Relaxed structures: P63/mmc Cd(0001) on C2/m Ni3Sn4(100)

8 cells of Cd(0001) on 3 of Ni3Sn4(100), with [1-100] along [001]; the film is strained by +1.7% and +0.7% in the plane and −2.9% along its normal. The learned potential PET-MAD placed the film on the substrate, for up to three pairs of terminations. DFT then relaxed up to 6 Å on each side of the interface, with the rest of the substrate held and the rest of the film rigid, and the same atoms of each slab alone.

The interface (Cd40Ni18Sn24), relaxed in r2SCAN+rVV10:
82
Lattice="0 5.2005 0 -12.1219 0 0 0 0 38.4" pbc="T T F"
Sn -10.104 0.593 7.524
Sn -6.063 0.593 7.524
Sn -2.023 0.593 7.524
Sn -8.085 3.583 8.459
Sn -4.044 3.583 8.459
Sn -0.004 3.583 8.459
Ni -8.085 1.033 9.242
Ni -4.044 1.033 9.242
Ni -0.004 1.033 9.242
Ni -10.102 4.712 9.976
Ni -6.061 4.712 9.976
Ni -2.021 4.712 9.976
Sn -10.104 2.146 10.422
Sn -6.064 2.146 10.422
Sn -2.023 2.146 10.422
Sn -8.082 4.986 11.591
Sn -4.042 4.986 11.591
Sn -0.001 4.986 11.591
Ni -10.102 3.622 12.468
Ni -6.062 3.622 12.468
Ni -2.021 3.622 12.468
Sn -8.081 2.217 13.285
Sn -4.026 2.214 13.334
Sn -0.014 2.214 13.334
Sn -10.125 5.15 14.441
Sn -6.034 5.151 14.44
Sn -2.018 5.13 14.497
Ni -10.089 2.588 14.976
Ni -6.07 2.588 14.975
Ni -2.019 2.573 15.052
Ni -8.079 1.068 15.658
Ni -4.014 1.062 15.748
Ni -0.021 1.061 15.749
Sn -8.079 3.712 16.331
Sn -12.094 3.687 16.379
Sn -4.064 3.689 16.379
Sn -10.086 1.355 17.295
Sn -6.07 1.354 17.292
Sn -2.016 1.372 17.508
Ni -8.076 0.179 18.233
Ni -12.006 0.102 18.319
Ni -4.148 0.104 18.323
Cd -2.01 3.849 19.16
Cd -8.078 2.845 19.319
Cd -11.386 2.976 19.492
Cd -4.748 2.962 19.479
Cd -9.736 0.131 20.211
Cd -6.395 0.113 20.2
Cd -3.48 0.7 20.733
Cd -0.524 0.697 20.734
Cd -9.583 2.697 22.116
Cd -6.531 2.692 22.096
Cd -3.558 2.735 22.884
Cd -0.442 2.739 22.875
Cd -8.058 0.121 22.975
Cd -10.963 0.043 23.083
Cd -5.158 0.039 23.082
Cd -2.001 0.043 23.122
Cd -9.574 0.923 25.616
Cd -6.544 0.923 25.616
Cd -3.513 0.923 25.616
Cd -0.483 0.923 25.616
Cd -11.09 3.523 25.616
Cd -8.059 3.523 25.616
Cd -5.029 3.523 25.616
Cd -1.998 3.523 25.616
Cd -11.092 0.048 28.264
Cd -8.062 0.048 28.264
Cd -5.031 0.048 28.264
Cd -2.001 0.048 28.264
Cd -9.577 2.648 28.264
Cd -6.546 2.648 28.264
Cd -3.516 2.648 28.264
Cd -0.485 2.648 28.264
Cd -9.577 0.927 31.017
Cd -6.546 0.927 31.017
Cd -3.516 0.927 31.017
Cd -0.485 0.927 31.017
Cd -11.092 3.527 31.017
Cd -8.061 3.527 31.017
Cd -5.031 3.527 31.017
Cd -2.001 3.527 31.017

The strained slab of P63/mmc Cd(0001) alone (Cd40), relaxed in r2SCAN+rVV10:
40
Lattice="0 5.2005 0 -12.1219 0 0 0 0 24" pbc="T T F"
Cd -9.563 0.997 6.603
Cd -6.533 0.997 6.603
Cd -3.502 0.997 6.603
Cd -0.472 0.997 6.603
Cd -11.078 3.597 6.603
Cd -8.048 3.597 6.603
Cd -5.017 3.597 6.603
Cd -1.987 3.597 6.603
Cd -11.073 0.12 9.355
Cd -8.042 0.12 9.355
Cd -5.012 0.12 9.355
Cd -1.982 0.12 9.355
Cd -9.558 2.72 9.355
Cd -6.527 2.72 9.355
Cd -3.497 2.72 9.355
Cd -0.466 2.72 9.355
Cd -9.557 0.993 11.995
Cd -6.527 0.993 11.995
Cd -3.496 0.993 11.995
Cd -0.466 0.993 11.995
Cd -11.072 3.593 11.995
Cd -8.042 3.593 11.995
Cd -5.011 3.593 11.995
Cd -1.981 3.593 11.995
Cd -11.075 0.118 14.644
Cd -8.045 0.118 14.644
Cd -5.014 0.118 14.644
Cd -1.984 0.118 14.644
Cd -9.56 2.718 14.644
Cd -6.529 2.718 14.644
Cd -3.499 2.718 14.644
Cd -0.468 2.718 14.644
Cd -9.559 0.997 17.397
Cd -6.529 0.997 17.397
Cd -3.499 0.997 17.397
Cd -0.468 0.997 17.397
Cd -11.075 3.597 17.397
Cd -8.044 3.597 17.397
Cd -5.014 3.597 17.397
Cd -1.983 3.597 17.397

The interface (Cd40Ni18Sn24), relaxed in r2SCAN+rVV10:
82
Lattice="0 5.2005 0 -12.1219 0 0 0 0 38.4" pbc="T T F"
Sn -10.103 3.26 7.473
Sn -6.062 3.26 7.473
Sn -2.022 3.26 7.473
Ni -8.083 2.052 8.389
Ni -4.043 2.052 8.389
Ni -0.002 2.052 8.389
Sn -10.102 0.588 9.054
Sn -6.061 0.588 9.054
Sn -2.021 0.588 9.054
Sn -8.082 3.597 10.27
Sn -4.042 3.597 10.27
Sn -0.001 3.597 10.27
Ni -8.083 0.982 10.814
Ni -4.043 0.982 10.814
Ni -0.002 0.982 10.814
Ni -10.102 4.711 11.583
Ni -6.062 4.711 11.583
Ni -2.021 4.711 11.583
Sn -10.105 2.104 12.098
Sn -6.064 2.104 12.098
Sn -2.023 2.104 12.098
Sn -8.083 5.018 13.259
Sn -4.042 5.025 13.264
Sn -0.002 5.025 13.264
Ni -10.105 3.62 14.105
Ni -6.06 3.62 14.105
Ni -2.022 3.639 14.115
Sn -8.082 2.206 14.911
Sn -4.04 2.229 14.93
Sn -0.003 2.229 14.929
Sn -10.107 5.096 16.166
Sn -6.057 5.096 16.166
Sn -2.022 5.138 16.202
Ni -10.089 2.509 16.559
Ni -6.076 2.509 16.56
Ni -2.022 2.537 16.569
Ni -12.109 1.03 17.307
Ni -8.083 1 17.321
Ni -4.055 1.03 17.308
Sn -8.082 3.578 17.92
Sn -4.016 3.606 17.936
Sn -0.026 3.606 17.935
Cd -6.126 1.446 19.093
Cd -10.039 1.451 19.095
Cd -3.446 1.238 20.078
Cd -0.603 1.238 20.07
Cd -8.084 4.972 20.422
Cd -2.023 3.842 20.47
Cd -10.907 4.048 20.595
Cd -5.261 4.04 20.597
Cd -8.076 2.274 21.977
Cd -11.03 2.151 22.953
Cd -5.128 2.16 22.966
Cd -2.018 2.203 23.02
Cd -3.551 4.821 23.032
Cd -0.489 4.817 23.034
Cd -9.538 4.808 23.163
Cd -6.625 4.822 23.16
Cd -9.594 1.345 25.737
Cd -6.564 1.345 25.737
Cd -3.533 1.345 25.737
Cd -0.503 1.345 25.737
Cd -11.11 3.945 25.737
Cd -8.079 3.945 25.737
Cd -5.049 3.945 25.737
Cd -2.018 3.945 25.737
Cd -11.112 2.22 28.385
Cd -8.082 2.22 28.385
Cd -5.051 2.22 28.385
Cd -2.021 2.22 28.385
Cd -9.597 4.82 28.385
Cd -6.566 4.82 28.385
Cd -3.536 4.82 28.385
Cd -0.505 4.82 28.385
Cd -9.597 1.341 31.139
Cd -6.566 1.341 31.139
Cd -3.536 1.341 31.139
Cd -0.505 1.341 31.139
Cd -11.112 3.942 31.139
Cd -8.081 3.942 31.139
Cd -5.051 3.942 31.139
Cd -2.02 3.942 31.139

The interface (Cd40Ni18Sn24), relaxed in r2SCAN+rVV10:
82
Lattice="0 5.2005 0 -12.1219 0 0 0 0 38.4" pbc="T T F"
Sn -8.084 3.753 7.406
Sn -4.043 3.753 7.406
Sn -0.003 3.753 7.406
Ni -8.081 1.063 8.19
Ni -4.041 1.063 8.19
Ni 0 1.063 8.19
Ni -10.104 4.776 8.862
Ni -6.063 4.776 8.862
Ni -2.022 4.776 8.862
Sn -10.104 2.205 9.158
Sn -6.063 2.205 9.158
Sn -2.022 2.205 9.158
Sn -8.082 4.99 10.476
Sn -4.041 4.99 10.476
Sn -0.001 4.99 10.476
Ni -10.101 3.611 11.31
Ni -6.061 3.611 11.31
Ni -2.02 3.611 11.31
Sn -8.081 2.22 12.117
Sn -4.041 2.22 12.117
Sn 0 2.22 12.117
Sn -10.096 5.142 13.311
Sn -6.077 5.141 13.307
Sn -2.006 5.143 13.306
Ni -10.098 2.525 13.811
Ni -6.063 2.532 13.797
Ni -2.019 2.532 13.79
Ni -12.113 1.058 14.624
Ni -8.085 1.059 14.634
Ni -4.041 1.056 14.589
Sn -12.118 3.64 15.102
Sn -8.083 3.645 15.119
Sn -4.039 3.644 15.085
Sn -10.096 1.37 16.344
Sn -6.061 1.413 16.296
Sn -2.018 1.43 16.298
Ni -4.031 0.01 16.987
Ni -8.067 5.153 17.097
Ni -0.017 5.168 17.053
Sn -10.126 3.821 17.872
Sn -6.002 3.907 17.901
Sn -2.048 3.913 17.906
Cd -0.454 1.341 19.207
Cd -7.534 1.406 19.187
Cd -4.019 0.562 19.556
Cd -8.411 4.048 20.381
Cd -11.665 4.003 20.486
Cd -5.471 3.004 20.615
Cd -2.487 2.967 20.606
Cd -10.043 1.426 20.658
Cd -2.389 0.455 22.222
Cd -5.54 0.484 22.281
Cd -11.611 0.448 23.101
Cd -8.462 0.442 23.066
Cd -7.009 3.034 23.137
Cd -10.035 3.062 23.149
Cd -0.965 3.022 23.151
Cd -3.98 3.187 23.236
Cd -10.04 1.332 25.747
Cd -7.01 1.332 25.747
Cd -3.98 1.332 25.747
Cd -0.949 1.332 25.747
Cd -11.556 3.933 25.747
Cd -8.525 3.933 25.747
Cd -5.495 3.933 25.747
Cd -2.464 3.933 25.747
Cd -11.558 0.458 28.395
Cd -8.528 0.458 28.395
Cd -5.497 0.458 28.395
Cd -2.467 0.458 28.395
Cd -10.043 3.058 28.395
Cd -7.013 3.058 28.395
Cd -3.982 3.058 28.395
Cd -0.952 3.058 28.395
Cd -10.043 1.336 31.149
Cd -7.012 1.336 31.149
Cd -3.982 1.336 31.149
Cd -0.951 1.336 31.149
Cd -11.558 3.936 31.149
Cd -8.528 3.936 31.149
Cd -5.497 3.936 31.149
Cd -2.467 3.936 31.149
